Relaxed point defects in BiOS (I4/mmm)

Each is one defect in a periodic cell, named by the atoms that it adds and removes. Nearby atoms may have rearranged, and its site needn't be the most stable one. Unless it was free, the lattice is the bulk crystal's, which may come from another functional.

One O vacancy (Bi50O49S50), relaxed in r2SCAN+rVV10:
149
Lattice="0 0 -14.5775 -9.7878 -9.7878 -7.2887 -9.7878 9.7878 -7.2887" pbc="T T T"
O -15.65 -1.971 -25.514
O -17.58 -0.039 -25.52
O -15.668 1.959 -25.507
Bi -13.708 -1.957 -24.243
Bi -13.71 1.957 -24.239
S -15.652 -3.922 -22.902
S -11.745 -3.919 -22.892
S -15.682 0.015 -22.91
S -11.741 0.005 -22.901
S -11.741 3.912 -22.901
S -15.665 -0.001 -20.851
S -11.729 -7.83 -20.827
S -11.726 -3.935 -20.833
S -11.744 0.003 -20.84
S -11.745 3.913 -20.84
Bi -9.786 -9.785 -19.497
Bi -9.786 -5.871 -19.498
Bi -13.704 -1.957 -19.497
Bi -9.788 -1.956 -19.502
Bi -17.613 1.958 -19.499
Bi -13.704 1.959 -19.504
Bi -9.788 1.959 -19.499
Bi -9.788 5.872 -19.502
O -11.776 -5.847 -18.231
O -7.792 -5.833 -18.232
O -13.715 -3.902 -18.225
O -9.789 -3.919 -18.237
O -5.863 -3.9 -18.225
O -15.66 -1.96 -18.231
O -11.742 -1.959 -18.229
O -7.83 -1.959 -18.229
O -17.618 0.003 -18.225
O -13.705 -0.002 -18.233
O -9.79 -0.001 -18.225
O -5.875 0 -18.232
O -15.657 1.958 -18.227
O -11.745 1.958 -18.23
O -7.828 1.958 -18.23
O -13.705 3.919 -18.232
O -9.79 3.917 -18.225
O -5.874 3.917 -18.231
O -11.742 5.875 -18.229
O -7.83 5.875 -18.23
O -9.79 7.835 -18.237
Bi -11.742 -7.83 -16.952
Bi -7.862 -7.831 -16.965
Bi -15.657 -3.915 -16.959
Bi -11.746 -3.912 -16.959
Bi -7.828 -3.911 -16.958
Bi -3.92 -3.916 -16.954
Bi -15.66 0.002 -16.956
Bi -11.744 0.002 -16.956
Bi -7.83 0.002 -16.954
Bi -3.913 0.003 -16.958
Bi -15.66 3.913 -16.957
Bi -11.745 3.914 -16.955
Bi -7.83 3.914 -16.954
Bi -3.913 3.912 -16.958
Bi -11.746 7.827 -16.96
Bi -7.828 7.826 -16.958
S -9.792 -9.761 -15.625
S -13.679 -5.89 -15.629
S -9.793 -5.898 -15.625
S -5.896 -5.887 -15.621
S -13.701 -1.959 -15.613
S -1.958 -1.953 -15.605
S -17.618 -1.95 -15.6
S -9.787 -1.945 -15.609
S -5.864 -1.949 -15.613
S -17.608 1.959 -15.608
S -13.693 1.958 -15.618
S -9.785 1.958 -15.614
S -5.877 1.958 -15.619
S -1.956 1.956 -15.602
S -9.787 5.861 -15.609
S -13.7 -5.873 -13.569
S -9.789 -5.872 -13.561
S -5.878 -5.87 -13.561
S -13.704 -1.957 -13.552
S -5.878 -1.961 -13.553
S -13.7 1.958 -13.556
S -9.79 1.958 -13.552
S -5.879 1.958 -13.557
S -5.878 5.876 -13.553
S -9.79 -1.951 -13.548
S -1.937 -1.935 -13.545
S -9.791 5.867 -13.548
Bi -15.659 -3.914 -12.206
Bi -11.744 -3.915 -12.209
Bi -7.83 -3.915 -12.21
Bi -3.916 -3.914 -12.209
Bi -15.655 0.001 -12.207
Bi -11.747 0.002 -12.207
Bi -7.832 0.002 -12.21
Bi -3.923 0.001 -12.208
Bi -15.655 3.916 -12.207
Bi -11.746 3.914 -12.207
Bi -7.832 3.915 -12.21
Bi -3.922 3.916 -12.209
Bi -7.83 7.832 -12.21
O -9.787 -7.83 -10.941
O -11.743 -5.873 -10.939
O -7.831 -5.874 -10.936
O -13.701 -3.918 -10.936
O -9.786 -3.913 -10.937
O -5.872 -3.913 -10.942
O -11.749 -1.957 -10.931
O -7.83 -1.956 -10.934
O -3.927 -1.969 -10.937
O -13.703 0.001 -10.934
O -9.787 -0.001 -10.936
O -5.871 0.001 -10.936
O -1.989 -0.026 -10.942
O -11.749 1.958 -10.937
O -7.833 1.958 -10.939
O -3.918 1.958 -10.93
O -13.703 3.914 -10.934
O -9.786 3.916 -10.936
O -5.871 3.914 -10.936
O -11.75 5.873 -10.931
O -7.829 5.873 -10.934
O -9.786 7.828 -10.937
Bi -9.788 -5.872 -9.665
Bi -9.788 -1.957 -9.662
Bi -5.869 -1.958 -9.671
Bi -9.788 1.957 -9.666
Bi -5.874 1.958 -9.662
Bi -9.788 5.871 -9.662
S -7.828 -3.923 -8.312
S -3.915 -3.914 -8.324
S -7.828 0.004 -8.323
S -3.89 0.02 -8.339
S -7.828 3.912 -8.323
S -7.852 -7.83 -6.254
S -7.845 -3.932 -6.252
S -3.916 -3.914 -6.263
S -7.836 0.004 -6.263
S -3.912 0 -6.279
S -0.003 -0.001 -6.272
S -7.836 3.913 -6.263
S -7.846 7.845 -6.251
Bi -5.871 -1.957 -4.917
Bi -1.957 -1.957 -4.92
Bi -5.873 1.958 -4.925
Bi -1.957 1.958 -4.925
O -3.912 1.958 -3.655
O -3.914 -1.955 -3.648
O -1.955 0.002 -3.65
Bi 0.001 -0.001 -2.376

One O vacancy (Bi50O49S50, charge +1, atomic moments summing to 0.6 μB), relaxed in r2SCAN+rVV10:
149
Lattice="0 0 -14.5775 -9.7878 -9.7878 -7.2887 -9.7878 9.7878 -7.2887" pbc="T T T"
O -15.662 -1.958 -25.513
O -17.627 0.01 -25.516
O -15.651 1.958 -25.48
Bi -13.702 -1.96 -24.25
Bi -17.529 1.958 -24.181
Bi -13.667 1.957 -24.239
S -11.742 -7.83 -22.897
S -11.736 -3.928 -22.894
S -15.687 0.03 -22.903
S -11.734 -0.001 -22.899
S -15.687 3.886 -22.903
S -11.734 3.917 -22.899
S -11.73 -7.83 -20.832
S -11.718 -3.939 -20.835
S -15.674 0.007 -20.845
S -11.748 0.01 -20.839
S -11.748 3.904 -20.839
S -11.718 7.854 -20.836
Bi -9.786 -5.777 -19.563
Bi -9.787 9.692 -19.563
Bi -13.705 -1.954 -19.488
Bi -9.788 -1.917 -19.499
Bi -17.614 1.958 -19.49
Bi -13.703 1.958 -19.494
Bi -9.788 1.958 -19.489
Bi -9.788 5.833 -19.499
O -9.79 -3.906 -18.261
O -9.79 7.821 -18.261
O -11.729 -5.894 -18.227
O -7.839 -5.882 -18.227
O -13.704 -3.916 -18.226
O -5.874 -3.914 -18.225
O -15.656 -1.963 -18.225
O -11.741 -1.954 -18.225
O -7.83 -1.955 -18.225
O -17.615 -0.001 -18.225
O -13.709 -0.004 -18.231
O -9.79 0.005 -18.216
O -5.871 -0.003 -18.23
O -15.657 1.957 -18.216
O -11.747 1.957 -18.218
O -7.825 1.958 -18.218
O -13.709 3.919 -18.23
O -9.79 3.911 -18.216
O -5.871 3.919 -18.23
O -11.741 5.869 -18.225
O -7.83 5.87 -18.225
Bi -11.739 -3.919 -16.96
Bi -7.835 -3.917 -16.959
Bi -3.914 -3.913 -16.96
Bi -11.739 7.834 -16.96
Bi -7.835 7.833 -16.959
Bi -15.659 0.002 -16.945
Bi -11.753 0 -16.944
Bi -7.822 0 -16.944
Bi -3.914 0.003 -16.946
Bi -15.659 3.912 -16.945
Bi -11.753 3.915 -16.944
Bi -7.822 3.915 -16.944
Bi -3.914 3.912 -16.946
S -9.789 -9.763 -15.617
S -9.789 -5.897 -15.617
S -13.689 -1.969 -15.611
S -9.787 -1.953 -15.619
S -5.878 -1.963 -15.611
S -17.623 -1.944 -15.602
S -1.948 -1.944 -15.606
S -17.615 1.958 -15.611
S -13.703 1.958 -15.604
S -9.785 1.958 -15.611
S -5.869 1.958 -15.607
S -9.787 5.87 -15.619
S -5.879 5.879 -15.612
S -13.692 -5.88 -13.559
S -9.79 -5.876 -13.552
S -5.886 -5.88 -13.556
S -9.79 -1.963 -13.557
S -13.714 -1.947 -13.551
S -5.867 -1.95 -13.55
S -9.79 5.877 -13.557
S -5.867 5.864 -13.551
S -13.701 1.958 -13.543
S -9.79 1.958 -13.55
S -5.877 1.957 -13.545
Bi -11.744 -3.916 -12.217
Bi -7.831 -3.916 -12.217
Bi -3.917 -3.918 -12.2
Bi -15.661 0.009 -12.2
Bi -11.747 -0.007 -12.216
Bi -7.83 -0.008 -12.217
Bi -3.914 0.008 -12.202
Bi -15.661 3.907 -12.2
Bi -11.747 3.922 -12.216
Bi -7.83 3.924 -12.218
Bi -3.914 3.907 -12.202
Bi -7.831 7.832 -12.217
O -9.787 -7.83 -10.939
O -11.748 -5.87 -10.937
O -7.827 -5.871 -10.936
O -13.705 -3.913 -10.934
O -9.786 -3.916 -10.945
O -5.868 -3.911 -10.937
O -11.75 -1.963 -10.932
O -7.828 -1.963 -10.933
O -3.916 -1.956 -10.937
O -13.696 0.001 -10.933
O -9.786 -0.005 -10.942
O -5.877 0.001 -10.935
O -1.941 0.021 -10.938
O -11.742 1.958 -10.945
O -7.838 1.958 -10.947
O -3.933 1.958 -10.903
O -13.696 3.914 -10.933
O -9.786 3.92 -10.942
O -5.877 3.914 -10.936
O -11.75 5.879 -10.932
O -7.828 5.879 -10.932
O -9.786 7.831 -10.945
Bi -9.788 -9.786 -9.672
Bi -9.788 -5.875 -9.671
Bi -9.788 -1.959 -9.669
Bi -5.874 -1.96 -9.674
Bi -9.788 1.957 -9.674
Bi -5.915 1.957 -9.664
Bi -9.789 5.874 -9.669
Bi -5.874 5.875 -9.674
Bi -2.064 1.958 -9.595
S -7.835 -3.929 -8.314
S -3.902 -3.903 -8.323
S -7.839 -0.002 -8.322
S -3.888 0.03 -8.329
S -7.839 3.918 -8.322
S -3.888 3.886 -8.329
S -7.851 -7.831 -6.257
S -7.857 -3.938 -6.256
S -3.925 -3.927 -6.262
S -7.831 0.011 -6.261
S -3.904 0.007 -6.27
S -0.002 0.002 -6.264
S -7.831 3.904 -6.261
S -7.858 7.852 -6.255
Bi -5.869 -1.954 -4.91
Bi -1.956 -1.957 -4.928
Bi -5.873 1.958 -4.915
Bi -1.957 1.957 -4.912
Bi -5.869 5.87 -4.909
O -3.917 -1.96 -3.645
O -1.96 -0.002 -3.648
O -3.913 1.958 -3.64

One O vacancy (Bi18O17S18, charge +2), relaxed in HSE06:
53
Lattice="-5.8727 -5.8727 -7.2887 -5.8727 5.8727 -7.2887 5.8727 -5.8727 -7.2887" pbc="T T T"
O -4.023 -5.763 -18.206
Bi -3.725 -3.927 -16.831
S -1.967 -5.871 -15.599
S -9.778 -1.959 -15.599
S -1.964 -1.955 -15.597
S -5.879 -1.947 -15.598
S -1.952 -5.889 -13.554
S -1.946 -1.951 -13.552
S -5.871 -1.925 -13.543
Bi -0.005 -7.646 -12.322
Bi 0 -0.183 -12.317
Bi -7.823 -3.916 -12.169
Bi -3.924 -3.915 -12.17
Bi 0.002 -3.916 -12.198
Bi -7.82 0.016 -12.211
Bi -3.908 0.02 -12.207
O -3.902 -5.889 -10.951
O 0 -5.862 -11.004
O 0.002 -1.974 -11.007
O -1.858 -7.937 -10.922
O 1.862 -7.936 -10.925
O -5.871 -3.914 -10.921
O -1.942 -3.916 -10.916
O 1.944 -3.919 -10.916
O -7.844 -1.946 -10.95
O -3.9 -1.944 -10.949
O -5.872 0.008 -10.922
O -1.854 0.106 -10.922
O -7.807 1.953 -10.897
O -3.939 1.955 -10.894
Bi -1.947 -5.872 -9.664
Bi 1.946 -5.882 -9.664
Bi -5.87 -1.961 -9.707
Bi -1.944 -1.955 -9.665
Bi 1.948 -1.958 -9.665
Bi -5.873 1.959 -9.67
Bi -2.147 1.962 -9.542
S -3.849 -3.908 -8.328
S 0 -3.916 -8.317
S 3.853 -3.912 -8.328
S -3.9 0.004 -8.309
S 0.005 -0.005 -8.307
S -3.885 -3.922 -6.273
S -0.001 -3.926 -6.262
S 3.89 -3.919 -6.273
S -3.923 -0.019 -6.265
S 0 -0.042 -6.251
S -3.92 3.916 -6.265
Bi -1.972 -1.978 -4.915
Bi 1.958 -1.971 -4.916
O -1.969 -0.016 -3.66
O 0.001 -1.97 -3.627
Bi -0.003 -0.003 -2.418

One O vacancy (Bi18O17S18, charge +1, atomic moments summing to 0.6 μB), loosely relaxed in HSE06:
53
Lattice="-5.8727 -5.8727 -7.2887 -5.8727 5.8727 -7.2887 5.8727 -5.8727 -7.2887" pbc="T T T"
O -3.914 -5.862 -18.215
Bi -3.821 -3.915 -16.899
S -1.991 -5.853 -15.599
S -5.871 -5.849 -15.613
S -9.747 -1.975 -15.599
S -5.87 -1.976 -15.613
S -1.993 -1.973 -15.599
S -1.944 -9.791 -13.552
S -1.93 -5.912 -13.553
S -5.87 -1.952 -13.559
S -9.813 -1.921 -13.554
S -1.929 -1.922 -13.553
Bi 0.001 -7.718 -12.261
Bi 0.004 -0.103 -12.256
Bi -7.812 -3.914 -12.192
Bi -3.928 -3.915 -12.192
Bi 0.003 -3.913 -12.209
Bi -7.825 0.01 -12.194
Bi -3.915 0.009 -12.193
O -3.93 -5.859 -10.952
O 0.003 -5.859 -10.987
O -7.809 -1.97 -10.951
O -3.931 -1.97 -10.95
O 0.003 -1.967 -10.986
O -1.951 -7.842 -10.928
O 1.956 -7.843 -10.928
O -5.87 -3.915 -10.933
O -1.953 -3.914 -10.93
O 1.958 -3.914 -10.93
O -5.871 0.002 -10.912
O -1.952 0.011 -10.927
O -7.806 1.959 -10.92
O -3.934 1.959 -10.92
Bi -5.87 -5.87 -9.694
Bi -1.958 -5.865 -9.682
Bi 1.963 -5.865 -9.682
Bi -5.871 -1.961 -9.689
Bi -1.96 -1.965 -9.681
Bi 1.964 -1.965 -9.68
Bi -5.87 1.957 -9.67
Bi -2.046 1.959 -9.61
S -3.881 -3.913 -8.317
S 0.003 -3.913 -8.323
S 3.887 -3.913 -8.317
S -3.877 0.019 -8.311
S -3.922 -3.915 -6.263
S 0.003 -3.918 -6.27
S -3.936 -0.037 -6.265
S 0.003 -0.011 -6.27
Bi -1.953 -1.965 -4.905
Bi 1.957 -1.965 -4.905
O -1.938 0.014 -3.663
O 0.003 -1.96 -3.624

One O vacancy (Bi18O17S18), loosely relaxed in HSE06:
53
Lattice="-5.8727 -5.8727 -7.2887 -5.8727 5.8727 -7.2887 5.8727 -5.8727 -7.2887" pbc="T T T"
O -3.878 -5.911 -18.218
Bi -3.896 -7.844 -16.976
Bi -7.78 -3.912 -16.979
Bi -3.962 -3.914 -16.983
S -1.97 -5.856 -15.599
S -5.872 -5.847 -15.623
S -9.761 -1.976 -15.599
S -5.866 -1.976 -15.624
S -1.971 -1.971 -15.6
S -5.869 -5.871 -13.569
S -5.871 -1.967 -13.57
S -9.806 -1.927 -13.551
S -1.936 -9.79 -13.54
S -1.938 -5.904 -13.549
S -1.941 -1.934 -13.55
Bi 0 -7.819 -12.183
Bi -7.815 -3.911 -12.208
Bi -3.927 -3.91 -12.208
Bi 0.002 -3.908 -12.207
Bi -7.825 0.005 -12.19
Bi -3.915 0.005 -12.19
Bi 0.004 -0.004 -12.181
O -3.935 -5.854 -10.952
O 0.002 -5.865 -10.965
O 0.003 -1.96 -10.961
O -1.985 -7.793 -10.933
O 1.989 -7.795 -10.935
O -5.87 -3.919 -10.947
O -1.961 -3.915 -10.928
O 1.967 -3.915 -10.928
O -7.802 -1.972 -10.945
O -3.938 -1.971 -10.946
O -5.871 -0.001 -10.911
O -1.985 -0.036 -10.931
O -7.821 1.957 -10.942
O -3.92 1.957 -10.94
Bi -1.971 -5.863 -9.686
Bi 1.975 -5.865 -9.688
Bi -5.87 -1.957 -9.673
Bi -1.973 -1.97 -9.687
Bi -5.871 1.961 -9.666
S -3.902 -3.914 -8.303
S 0.002 -3.912 -8.323
S 3.908 -3.913 -8.303
S -3.903 0.011 -8.311
S -3.929 -3.909 -6.251
S 0.002 -3.915 -6.273
S -3.921 -0.023 -6.26
Bi -1.956 -1.965 -4.897
Bi 1.957 -1.965 -4.897
O -1.932 0.019 -3.662
O 0.003 -1.954 -3.627
Bi 0.002 -0.005 -2.39

P in place of one S atom (Bi50O50PS49, charge -1), relaxed in r2SCAN+rVV10:
150
Lattice="0 0 -14.5777 -9.7877 -9.7877 -7.2889 -9.7877 9.7877 -7.2889" pbc="T T T"
O -15.636 -1.947 -25.508
O -17.612 0 -25.513
O -15.636 1.946 -25.508
Bi -13.716 -1.961 -24.236
Bi -13.716 1.96 -24.235
S -11.739 -3.911 -22.891
S -15.664 0 -22.892
S -11.736 0 -22.887
S -11.739 3.911 -22.891
S -11.749 -3.909 -20.83
S -15.666 0 -20.831
S -11.75 0 -20.825
S -11.748 3.908 -20.83
Bi -9.787 -5.862 -19.476
Bi -13.703 -1.965 -19.481
Bi -9.788 -1.956 -19.484
Bi -13.703 1.965 -19.481
Bi -9.788 1.956 -19.484
Bi -9.787 5.862 -19.476
O -9.789 -7.828 -18.225
O -11.731 -5.846 -18.219
O -7.839 -5.847 -18.219
O -13.709 -3.915 -18.206
O -9.79 -3.9 -18.209
O -5.87 -3.914 -18.206
O -15.658 -1.958 -18.207
O -11.746 -1.958 -18.215
O -7.825 -1.959 -18.215
O -17.615 0 -18.207
O -13.707 0 -18.214
O -9.79 0 -18.209
O -5.872 0 -18.214
O -15.658 1.957 -18.207
O -11.746 1.958 -18.215
O -7.825 1.958 -18.215
O -13.709 3.915 -18.206
O -9.79 3.9 -18.209
O -5.87 3.914 -18.206
O -11.731 5.846 -18.22
O -7.839 5.846 -18.219
O -9.789 7.827 -18.226
Bi -7.899 -7.901 -16.879
Bi -11.748 -3.93 -16.947
Bi -7.827 -3.929 -16.947
Bi -3.917 -3.917 -16.932
Bi -15.655 0 -16.935
Bi -11.746 -0.001 -16.942
Bi -7.828 0 -16.941
Bi -3.92 0 -16.936
Bi -11.747 3.929 -16.947
Bi -7.827 3.928 -16.947
Bi -3.917 3.917 -16.932
Bi -11.673 7.9 -16.88
Bi -7.899 7.899 -16.88
S -9.786 -5.878 -15.605
S -5.876 -5.878 -15.588
S -17.619 -1.954 -15.597
S -13.697 -1.953 -15.601
S -9.786 -1.951 -15.598
S -5.876 -1.953 -15.602
S -1.954 -1.955 -15.595
S -17.619 1.954 -15.597
S -13.697 1.953 -15.601
S -9.786 1.951 -15.598
S -5.876 1.953 -15.602
S -1.954 1.955 -15.595
S -9.786 5.878 -15.605
S -5.876 5.877 -15.588
S -9.789 -5.878 -13.543
S -5.868 -5.867 -13.525
S -13.697 -1.959 -13.54
S -9.79 -1.961 -13.536
S -5.88 -1.96 -13.541
S -1.952 -1.95 -13.534
S -1.952 1.95 -13.534
S -13.697 1.958 -13.541
S -9.79 1.961 -13.536
S -5.881 1.959 -13.541
S -9.79 5.878 -13.543
S -5.868 5.866 -13.526
Bi -7.834 -7.835 -12.192
Bi -11.752 -3.916 -12.192
Bi -7.823 -3.917 -12.193
Bi -3.894 -3.894 -12.174
Bi -15.649 0 -12.186
Bi -11.743 0 -12.195
Bi -7.832 0 -12.195
Bi -3.926 0 -12.187
Bi 0.001 0 -12.225
Bi -11.753 3.916 -12.192
Bi -7.823 3.917 -12.193
Bi -3.894 3.894 -12.174
Bi -7.834 7.835 -12.192
O -9.786 -7.826 -10.917
O -11.747 -5.873 -10.919
O -7.832 -5.873 -10.92
O -13.699 -3.92 -10.916
O -9.785 -3.919 -10.924
O -5.871 -3.92 -10.917
O -11.748 -1.961 -10.927
O -7.832 -1.961 -10.927
O -3.944 -1.946 -10.931
O -13.685 0 -10.918
O -9.785 0 -10.919
O -5.886 0 -10.919
O -1.958 -0.001 -10.937
O -3.944 1.946 -10.931
O -11.748 1.961 -10.927
O -7.832 1.961 -10.927
O -13.7 3.92 -10.916
O -9.785 3.919 -10.924
O -5.871 3.92 -10.917
O -11.747 5.873 -10.92
O -7.832 5.873 -10.92
O -9.786 7.826 -10.917
Bi -9.787 -1.959 -9.652
Bi -5.859 -1.96 -9.658
Bi -9.787 1.959 -9.652
Bi -5.859 1.96 -9.658
Bi -9.788 -5.868 -9.647
Bi -5.87 -5.87 -9.644
Bi -1.886 1.886 -9.591
Bi -9.788 5.868 -9.647
Bi -5.87 5.87 -9.644
P 0.001 0 -8.359
S -7.833 -3.912 -8.313
S -3.907 -3.909 -8.301
S -7.836 0 -8.309
S -3.908 0 -8.317
S -7.833 3.912 -8.313
S -3.907 3.908 -8.301
S -7.83 -3.909 -6.252
S -3.912 0 -6.255
S -7.83 3.908 -6.252
S -7.836 -7.836 -6.247
S -3.924 -3.924 -6.239
S -7.829 0 -6.247
S -0.001 0 -6.249
S -3.925 3.923 -6.239
S -7.836 7.835 -6.247
Bi -5.893 -5.894 -4.886
Bi -5.872 -1.965 -4.904
Bi -1.953 -1.953 -4.903
Bi -5.872 1.964 -4.903
Bi -1.952 1.953 -4.903
Bi -5.893 5.893 -4.886
O -3.913 -1.957 -3.63
O -1.964 0 -3.63
O -3.913 1.957 -3.63
Bi 0.001 0 -2.365

P in place of one S atom (Bi50O50PS49, charge +1), relaxed in r2SCAN+rVV10:
150
Lattice="0 0 -14.5777 -9.7877 -9.7877 -7.2889 -9.7877 9.7877 -7.2889" pbc="T T T"
O -15.662 -1.951 -25.507
O -17.618 0.003 -25.524
O -15.664 1.957 -25.506
Bi -13.708 -5.864 -24.233
Bi -13.702 -1.95 -24.239
Bi -13.702 1.956 -24.24
S -11.75 -7.819 -22.894
S -15.684 -3.887 -22.889
S -11.747 -3.907 -22.892
S -15.665 0.003 -22.896
S -11.745 0.004 -22.893
S -11.748 3.916 -22.894
S -11.749 -7.823 -20.837
S -15.666 -3.907 -20.835
S -11.75 -3.907 -20.832
S -15.668 0.003 -20.837
S -11.752 0.003 -20.832
S -11.751 3.913 -20.834
Bi -13.695 -5.877 -19.48
Bi -9.787 -5.863 -19.492
Bi -13.697 -1.952 -19.489
Bi -9.788 -1.95 -19.492
Bi -13.696 1.959 -19.49
Bi -9.789 1.956 -19.493
Bi -9.789 5.87 -19.494
O -9.789 -7.824 -18.236
O -11.743 -5.868 -18.22
O -7.832 -5.868 -18.218
O -13.706 -3.912 -18.215
O -9.79 -3.908 -18.218
O -5.873 -3.912 -18.216
O -15.667 -1.961 -18.214
O -11.746 -1.953 -18.22
O -7.826 -1.954 -18.22
O -17.618 0.003 -18.212
O -13.713 0.003 -18.216
O -9.79 0.003 -18.215
O -5.867 0.003 -18.215
O -15.666 1.967 -18.212
O -11.745 1.959 -18.22
O -7.827 1.959 -18.221
O -13.706 3.918 -18.216
O -9.791 3.914 -18.219
O -5.874 3.918 -18.217
O -11.743 5.873 -18.22
O -7.833 5.872 -18.22
O -9.79 7.83 -18.235
Bi -11.726 -7.845 -16.936
Bi -7.852 -7.846 -16.937
Bi -15.657 -3.916 -16.944
Bi -11.741 -3.91 -16.95
Bi -7.835 -3.91 -16.949
Bi -3.919 -3.917 -16.945
Bi -15.658 0.002 -16.938
Bi -11.743 0.003 -16.944
Bi -7.832 0.002 -16.945
Bi -3.917 0.001 -16.937
Bi -11.742 3.915 -16.949
Bi -7.836 3.915 -16.949
Bi -7.851 7.851 -16.94
S -13.682 -5.889 -15.598
S -9.786 -5.87 -15.607
S -5.895 -5.894 -15.6
S -17.612 -1.961 -15.602
S -13.702 -1.957 -15.603
S -9.787 -1.953 -15.605
S -5.872 -1.957 -15.604
S -1.963 -1.962 -15.605
S -13.7 1.964 -15.603
S -9.787 1.96 -15.605
S -5.873 1.964 -15.604
S -9.788 5.877 -15.608
S -9.784 -9.785 -13.591
S -13.697 -5.875 -13.544
S -9.788 -5.872 -13.547
S -5.879 -5.874 -13.546
S -13.702 -1.96 -13.543
S -9.788 -1.958 -13.543
S -5.876 -1.959 -13.543
S -1.963 -1.959 -13.548
S -13.702 1.966 -13.542
S -9.788 1.965 -13.543
S -5.876 1.965 -13.543
S -9.789 5.878 -13.548
Bi -11.757 -7.812 -12.182
Bi -7.817 -7.812 -12.182
Bi -15.669 -3.903 -12.191
Bi -11.741 -3.903 -12.2
Bi -7.833 -3.903 -12.2
Bi -3.907 -3.903 -12.191
Bi -15.656 0.004 -12.202
Bi -11.741 0.004 -12.204
Bi -7.834 0.003 -12.203
Bi -3.919 0.002 -12.202
Bi -0.002 0.003 -12.212
Bi -11.743 3.911 -12.2
Bi -7.833 3.911 -12.2
Bi -7.819 7.821 -12.184
O -9.786 -7.825 -10.924
O -11.752 -5.873 -10.923
O -7.825 -5.874 -10.923
O -13.701 -3.913 -10.929
O -9.785 -3.916 -10.925
O -5.871 -3.913 -10.928
O -11.747 -1.955 -10.929
O -7.832 -1.954 -10.929
O -3.917 -1.954 -10.93
O -13.7 0.002 -10.931
O -9.786 0.003 -10.927
O -5.871 0.003 -10.93
O -1.957 0.003 -10.944
O -11.747 1.961 -10.931
O -7.832 1.961 -10.93
O -3.915 1.961 -10.93
O -13.702 3.919 -10.928
O -9.785 3.923 -10.926
O -5.871 3.919 -10.928
O -11.752 5.88 -10.925
O -7.826 5.881 -10.925
O -9.786 7.83 -10.924
Bi -5.867 -5.864 -9.653
Bi -9.787 -1.951 -9.654
Bi -5.874 -1.951 -9.661
Bi -9.788 1.957 -9.655
Bi -5.874 1.956 -9.661
Bi -9.788 -5.866 -9.648
Bi -1.938 -1.939 -9.648
Bi -9.789 5.873 -9.649
S -7.825 -7.82 -8.313
S -7.825 -3.907 -8.313
S -3.893 -3.891 -8.309
S -7.828 0.004 -8.316
S -3.909 0.003 -8.318
P -0.006 0.003 -8.328
S -7.825 3.916 -8.315
S -7.829 -7.823 -6.256
S -7.826 -3.907 -6.253
S -3.91 -3.906 -6.255
S -7.826 0.003 -6.254
S -3.906 0.003 -6.259
S -7.826 3.913 -6.255
S -7.829 7.829 -6.256
Bi -5.881 -5.877 -4.902
Bi -5.878 -1.952 -4.911
Bi -1.968 -1.967 -4.895
Bi -5.88 1.958 -4.912
O -3.905 -1.96 -3.636
O -1.959 0.003 -3.636
O -3.907 1.966 -3.635
Bi 0 0.002 -2.377

Pb in place of one Bi atom (Bi17O18PbS18, charge -1), relaxed in r2SCAN+rVV10:
54
Lattice="-5.8726 -5.8726 -7.2889 -5.8726 5.8726 -7.2889 5.8726 -5.8726 -7.2889" pbc="T T T"
O -3.849 -5.877 -18.176
O -5.869 -3.867 -18.209
Bi -7.807 -3.933 -16.976
Bi -3.93 -3.934 -16.974
S -1.951 -9.786 -15.614
S -5.87 -5.872 -15.635
S -1.956 -5.871 -15.59
S -5.871 -1.957 -15.593
S -1.95 -1.957 -15.613
S -9.696 -2.041 -13.558
S -2.039 -2.041 -13.557
S -1.958 -5.879 -13.528
S -5.869 -1.968 -13.53
Pb 0.003 -0.003 -12.391
Bi 0.001 -7.85 -12.189
Bi -7.821 -3.922 -12.204
Bi -3.918 -3.921 -12.207
Bi 0.003 -3.904 -12.189
Bi -7.839 -0.001 -12.19
Bi -3.898 -0.002 -12.191
O -7.821 -1.973 -10.955
O -3.918 -1.973 -10.955
O -7.821 1.967 -10.955
O -3.918 1.968 -10.954
O -1.962 -7.824 -10.928
O 1.969 -7.824 -10.929
O -3.914 -5.875 -10.925
O 0.004 -5.875 -10.938
O -5.868 -3.922 -10.899
O -1.962 -3.925 -10.929
O 1.97 -3.926 -10.93
O 0.005 -2.014 -10.92
O -5.868 -0.003 -10.902
O -2.015 -0.002 -10.888
Bi -1.96 -5.876 -9.665
Bi 1.968 -5.875 -9.664
Bi -5.868 -1.969 -9.665
Bi -1.933 -1.946 -9.685
Bi 1.945 -1.947 -9.684
Bi -5.871 1.961 -9.665
S -3.916 -3.915 -8.325
S 0.003 -3.913 -8.304
S -3.91 0.001 -8.302
S -3.914 3.915 -8.325
S -3.823 -3.843 -6.268
S 3.833 -3.843 -6.268
S 0.004 -0.005 -6.283
S 0.004 -3.917 -6.241
S -3.905 -0.005 -6.239
Bi -1.949 -1.959 -4.917
Bi 1.956 -1.958 -4.917
O 0.005 -1.956 -3.609
O -1.953 -0.004 -3.638
Bi 0.002 -0.001 -2.354
